Relaxed structures: amorphous Co77Ta17W6

A learned potential made each cell by melting and quenching, and DFT then relaxed it at 0 K.

A cell of the glass, with its volume free (Co77Ta17W6), relaxed in r2SCAN:
100
Lattice="10.7084 0 0 0 10.7084 0 0 0 10.7084" pbc="T T T"
Co 7.492 3.582 0.016
Co 2.34 8.431 0.035
Co 1.915 0.196 0.055
Ta 1.105 2.841 0.071
Co 7.255 1.266 0.211
Co 3.815 6.347 0.378
W 4.396 0.192 0.617
Co 6.415 9.544 0.584
Co 10.259 0.685 0.728
Co 5.186 2.698 0.778
Co 5.897 7.122 0.85
Co 8.113 7.869 1.073
Ta 10.682 8.812 1.051
Co 10.304 6.449 1.227
Co 9.426 2.867 1.265
Co 3.317 4.184 1.307
Co 4.075 8.558 1.643
Co 5.807 4.859 1.676
Co 2.924 1.81 1.805
Co 8.376 10.064 1.76
Co 0.636 4.373 1.931
W 1.959 6.663 2.145
Co 2.109 9.955 2.135
Co 6.339 0.679 2.272
Co 7.054 2.88 2.29
Ta 8.538 5.009 2.288
Ta 0.782 1.755 2.836
Co 8.732 1.366 2.878
Co 4.369 6.384 2.895
Ta 6.191 8.933 3.002
Co 4.657 2.668 3.056
Co 6.919 6.568 3.14
Co 10.272 10.281 3.112
Co 4.177 0.029 3.237
Ta 9.077 7.823 3.415
Co 0.022 5.848 3.637
Co 0.819 8.301 3.648
Ta 2.446 4.176 3.832
Co 10.251 3.58 4.014
Ta 3.339 8.544 4.143
Ta 6.036 4.427 4.24
Co 7.91 10.274 4.269
Co 1.545 10.528 4.446
Co 3.025 1.647 4.498
Co 8.115 2.981 4.457
W 5.967 1.287 4.627
Co 1.999 6.475 4.885
Co 5.418 7.258 4.856
Co 10.022 1.216 4.999
Co 4.076 5.462 5.34
Co 5.54 9.583 5.344
Co 9.95 9.567 5.344
Ta 8.557 5.376 5.436
Co 7.62 7.918 5.384
Co 1.184 2.586 5.57
Co 10.359 7.143 5.59
Co 4.405 3.052 5.7
Co 0.426 4.832 5.894
Co 7.966 1.181 6.041
Co 1.502 8.654 5.953
Co 3.482 10.468 6.062
Co 6.712 3.121 6.454
Co 6.312 6.015 6.48
Co 3.63 7.422 6.56
Co 1.066 0.259 6.662
W 9.481 3.025 6.84
Co 2.554 4.534 6.78
Co 5.515 0.832 6.994
Ta 7.472 9.731 7.076
Co 1.409 6.613 7.286
Ta 2.895 2.007 7.437
Co 4.863 4.509 7.542
Co 9.699 0.428 7.607
Ta 10.159 8.541 7.627
Co 8.044 7.07 7.705
Co 5.056 8.929 7.658
Co 9.94 5.712 7.843
Ta 2.356 9.209 8.22
Co 7.691 1.619 8.311
Co 0.787 3.869 8.308
Ta 7.568 4.533 8.283
Co 5.564 6.59 8.68
Co 3.883 0.199 8.822
Co 3.215 6.818 8.833
Co 0.948 1.219 8.858
Ta 5.491 2.4 8.983
Co 6.135 10.534 9.173
W 3.204 4.325 9.307
Co 7.024 8.235 9.423
Co 9.53 2.306 9.519
Co 0.805 7.168 9.469
Co 0.305 9.706 9.52
Co 9.327 7.515 9.81
Ta 8.656 10.223 9.776
Co 4.607 8.603 9.948
Co 3.268 2.088 10.068
Co 5.492 4.808 10.073
W 9.816 4.809 10.218
Co 7.595 5.976 10.384
Co 1.577 5.486 10.649

A cell of the glass, with its volume free (Co77Ta17W6), relaxed in r2SCAN:
100
Lattice="10.7193 0 0 0 10.7193 0 0 0 10.7193" pbc="T T T"
Co 4.763 0.923 0.078
Ta 6.995 10.1 0.314
Co 10.079 4.202 0.386
Co 2.103 4.034 0.608
Co 8.13 6.079 0.551
Ta 9.213 1.681 0.823
Ta 4.916 3.392 0.803
Co 2.842 8.1 0.761
Co 3.775 5.72 1.113
Co 9.617 9.794 1.117
Co 7.57 3.814 1.236
Co 2.674 1.741 1.274
W 5.372 7.59 1.363
Co 0.903 0.28 1.548
Co 10.047 7.204 1.501
Co 6.53 1.601 1.751
Co 7.783 8.227 1.892
Co 3.262 10.203 1.911
Co 1.035 8.678 2.004
Co 0.587 3.106 2.221
Co 6.71 5.614 2.423
Ta 1.509 5.82 2.447
Co 5.62 9.943 2.44
Co 8.002 0.081 2.598
Co 9.722 4.998 2.638
Co 4.455 1.46 2.715
Co 3.212 3.575 2.682
Co 8.228 2.472 3.089
Co 3.453 7.991 3.097
Co 10.133 0.796 3.186
Co 9.655 9.141 3.376
Co 5.873 3.471 3.476
Ta 4.322 5.605 3.517
Co 6.029 7.712 3.636
Ta 1.867 1.498 3.842
Co 0.217 7.373 3.929
W 8.376 6.887 3.976
Co 1.732 9.58 4.005
Co 6.293 1.161 4.266
Co 10.281 2.96 4.303
Co 8.206 4.35 4.298
Co 1.947 4.127 4.545
Ta 7.391 9.53 4.552
Ta 4.185 10.307 4.555
Co 3.984 2.374 4.909
Co 6.332 5.708 5.045
Co 8.492 1.454 5.24
W 2.303 6.706 5.185
Ta 10.534 5.318 5.292
Ta 10.428 10.561 5.455
W 4.749 7.549 5.652
Co 9.409 7.994 5.946
Co 0.91 8.545 6.021
Co 2.267 0.536 6.096
Ta 6.663 3.43 6.078
Ta 4.07 4.565 6.194
Co 7.108 7.76 6.377
Ta 0.782 2.717 6.502
Co 8.23 5.589 6.461
Co 5.646 9.853 6.478
Co 5.194 1.409 6.584
Co 9.086 3.276 6.561
Co 3.072 8.996 6.706
Co 7.959 10.45 6.811
Co 1.782 4.952 6.958
Co 3.145 2.595 7.39
Co 9.878 0.946 7.495
Co 3.452 6.722 7.552
Co 7.646 1.879 7.809
Co 10.08 4.947 7.826
Ta 5.968 5.939 7.9
Ta 0.868 7.022 8.004
Co 9.756 9.125 8.017
Co 1.184 9.889 8.012
Co 5.057 8.472 8.194
W 3.716 0.174 8.268
Co 8.626 6.858 8.329
Co 7.347 8.924 8.394
Co 1.357 1.397 8.506
W 5.392 2.96 8.605
Co 6.111 0.252 8.672
Co 9.756 2.551 9.087
Ta 3.407 4.803 9.143
Co 2.726 8.487 9.098
Co 0.995 4.043 9.198
Ta 7.967 4.259 9.214
Co 8.487 0.193 9.28
Co 3.061 2.34 9.783
Co 4.306 6.991 9.841
Co 10.649 0.053 9.859
Co 10.192 6.18 9.972
Co 6.694 7.573 10.062
Co 7.085 1.985 10.2
Co 8.969 8.313 10.219
Co 0.633 8.559 10.325
Co 4.64 9.367 10.375
Co 2.334 10.568 10.366
Co 5.954 5.294 10.454
Co 1.716 6.299 10.503
Co 0.812 2.149 10.662

A cell of the glass, with its volume free (Co77Ta17W6), relaxed in r2SCAN:
100
Lattice="10.7214 0 0 0 10.7214 0 0 0 10.7214" pbc="T T T"
Co 0.04 6.621 0.121
Co 5.448 10.169 0.146
Co 1.211 0.555 0.255
Co 5.833 5.999 0.738
Co 0.691 4.475 0.758
Ta 2.711 6.722 0.783
Co 7.957 10.253 0.825
Co 3.179 4.037 0.869
Co 0.885 8.856 0.859
Ta 9.307 2.388 1.047
Co 6.645 1.623 1.136
Co 7.049 8.073 1.127
Ta 3.762 1.202 1.339
Co 1.298 2.444 1.608
Co 5.419 3.705 1.562
W 8.791 5.535 1.58
Co 9.341 8.032 1.552
Co 10.055 10.608 1.752
W 3.198 9.281 2.127
Co 5.025 7.606 2.377
Co 7.566 3.447 2.549
Co 1.504 0.179 2.589
Co 4.253 5.471 2.615
W 0.465 6.486 2.571
Ta 5.896 10.16 2.557
Co 10.32 4.02 2.838
Co 1.948 4.657 2.775
Co 8.075 1.009 3.042
Co 6.763 6.011 2.96
Co 3.669 3.09 3.075
Co 8.45 9.451 3.133
Co 5.672 1.889 3.233
Co 0.151 8.846 3.287
Co 2.81 7.225 3.572
Co 9.056 7.006 3.836
Co 3.786 0.544 3.913
Co 5.705 4.245 4.015
Co 6.795 8.11 3.974
Ta 1.641 2.184 4.096
Co 10.278 0.285 4.179
Co 9.442 2.49 4.192
Co 8.33 4.707 4.373
Co 4.526 8.863 4.392
Co 7.188 2.492 4.823
Co 5.031 6.483 4.933
Ta 1.947 9.642 4.91
Co 6.631 10.694 4.898
Co 0.364 4.42 4.998
Ta 2.959 5.02 4.976
Co 0.862 7.264 4.973
W 4.46 2.534 5.437
Ta 8.935 8.991 5.563
Co 7.341 6.494 5.651
Co 8.684 0.837 5.956
Co 2.467 1.171 6.14
Co 0.126 2.206 6.07
Co 6.34 4.488 6.214
Ta 9.719 6.112 6.184
Co 6.061 8.35 6.228
Ta 4.516 10.5 6.343
Co 8.718 3.412 6.387
W 3.347 7.665 6.413
Co 0.319 10.627 6.556
Co 1.931 3.551 6.739
Co 1.516 6 7.006
W 6.508 1.828 7.065
Co 0.285 8.317 7.121
Co 4.004 5.02 7.275
Co 6.909 10.104 7.385
Co 2.475 9.775 7.574
Co 10.529 4.062 7.721
Co 8.268 7.73 7.698
Co 9.096 10.04 7.944
Co 9.868 1.472 7.972
Ta 3.817 2.595 8.027
Co 8.132 5.197 8.018
Ta 5.948 6.497 8.084
Co 1.489 1.395 8.264
Co 4.759 8.819 8.318
Co 6.092 3.784 8.391
Co 10.175 6.411 8.583
Co 8.504 2.974 8.781
Co 4.762 0.398 8.866
Co 3.427 6.894 8.865
Co 0.62 10.056 8.965
Ta 1.811 4.859 9.195
Co 1.333 7.71 9.189
Co 6.926 8.859 9.424
Ta 7.309 0.875 9.524
Co 0.212 2.696 9.842
Co 4.462 4.81 9.823
Ta 9.483 8.664 9.908
Co 9.625 4.662 10.003
Co 9.755 0.547 10.099
Co 2.545 2.397 10.138
Co 8.01 6.599 10.081
Ta 2.95 9.574 10.085
Co 5.104 2.363 10.232
Ta 7.167 4.097 10.517
Co 4.871 7.853 10.55

A cell of the glass, with its volume free (Co77Ta17W6), relaxed in r2SCAN:
100
Lattice="10.7208 0 0 0 10.7208 0 0 0 10.7208" pbc="T T T"
Ta 7.263 5.832 0.21
Co 0.385 2.266 0.349
Co 5.612 2.305 0.343
Ta 2.896 2.711 0.301
Co 4.779 4.598 0.417
Co 3.03 6.692 0.386
Co 10.47 10.556 0.392
Ta 6.463 10.298 0.551
Co 9.85 5.834 0.651
Co 2.147 8.996 0.712
Ta 9.19 8.25 0.756
W 8.513 1.718 0.888
Co 1.424 4.8 0.88
Co 5.215 7.112 0.888
Co 4.019 0.483 1.442
Co 1.71 0.551 1.575
Co 6.888 3.711 1.673
Co 1.066 7.115 1.708
W 9.988 3.878 1.925
Co 7.102 8.069 2.045
Co 8.601 10.327 2.009
Co 3.299 4.89 2.268
W 4.727 8.95 2.321
Co 0.357 9.287 2.327
Co 6.511 1.286 2.442
Co 1.615 2.933 2.388
Co 8.137 5.505 2.516
Co 10.432 1.139 2.604
Co 3.113 7.222 2.766
Ta 4.546 2.802 2.855
Co 10.011 6.782 3.036
Ta 5.507 5.922 3.08
Co 2.509 9.647 3.235
Co 8.403 2.693 3.332
Co 1.104 5.248 3.324
W 6.909 10.034 3.714
Co 2.331 1.239 3.8
Co 9.405 9.031 3.808
Co 4.549 0.185 3.886
Co 7.995 7.217 4.009
Co 1.163 7.7 4.216
Co 2.604 3.566 4.446
Co 7.062 4.486 4.402
Ta 0.112 2.87 4.494
Co 8.876 0.66 4.57
Co 9.409 5.06 4.612
Co 5.89 8.04 4.556
Co 3.118 5.817 4.686
Ta 6.519 1.946 4.955
Ta 0.58 10.302 4.975
Ta 3.566 8.266 5.209
Co 4.863 3.981 5.311
Co 4.02 1.902 5.51
Co 0.851 5.587 5.634
Co 8.637 3.01 5.743
Co 7.826 9.125 5.747
Co 2.956 10.53 5.723
Co 5.229 6.124 5.933
Co 7.558 6.552 6.03
Ta 9.973 7.634 5.964
Co 5.444 10.463 6.097
Co 1.732 1.827 6.168
Co 10.157 1.391 6.491
Co 6.81 4.239 6.74
Co 1.522 8.521 6.759
Ta 2.564 4.164 6.932
W 7.818 0.475 7.146
Co 0.155 3.528 7.112
W 5.905 8.201 7.132
Co 9.848 9.85 7.052
Co 3.168 6.723 7.171
Ta 9.107 5.167 7.345
Co 5.801 2.164 7.442
Co 1.379 0.006 7.622
Co 3.663 1.07 7.644
Co 4.841 4.774 7.785
Co 0.83 6.255 7.867
Co 3.751 9.462 7.852
Co 8.413 2.826 8.009
Co 8.209 8.354 8.041
Co 6.939 6.157 8.317
Co 6.047 10.184 8.585
Co 1.879 2.332 8.68
Ta 10.193 1.246 8.977
Co 4.24 3.009 9.01
Ta 0.06 8.889 9.022
Co 2.435 8.008 9.059
Ta 4.705 6.807 9.197
Co 6.502 3.903 9.328
Co 9.28 6.71 9.278
Co 2.785 5.01 9.373
Co 7.174 1.506 9.459
Ta 0.296 4.267 9.468
Co 8.474 10.142 9.635
Co 4.46 0.719 9.758
Co 2.049 0.171 9.927
Co 6.87 8.142 9.961
Co 8.73 3.713 10.224
Co 0.865 6.748 10.174
Co 4.277 9.15 10.361
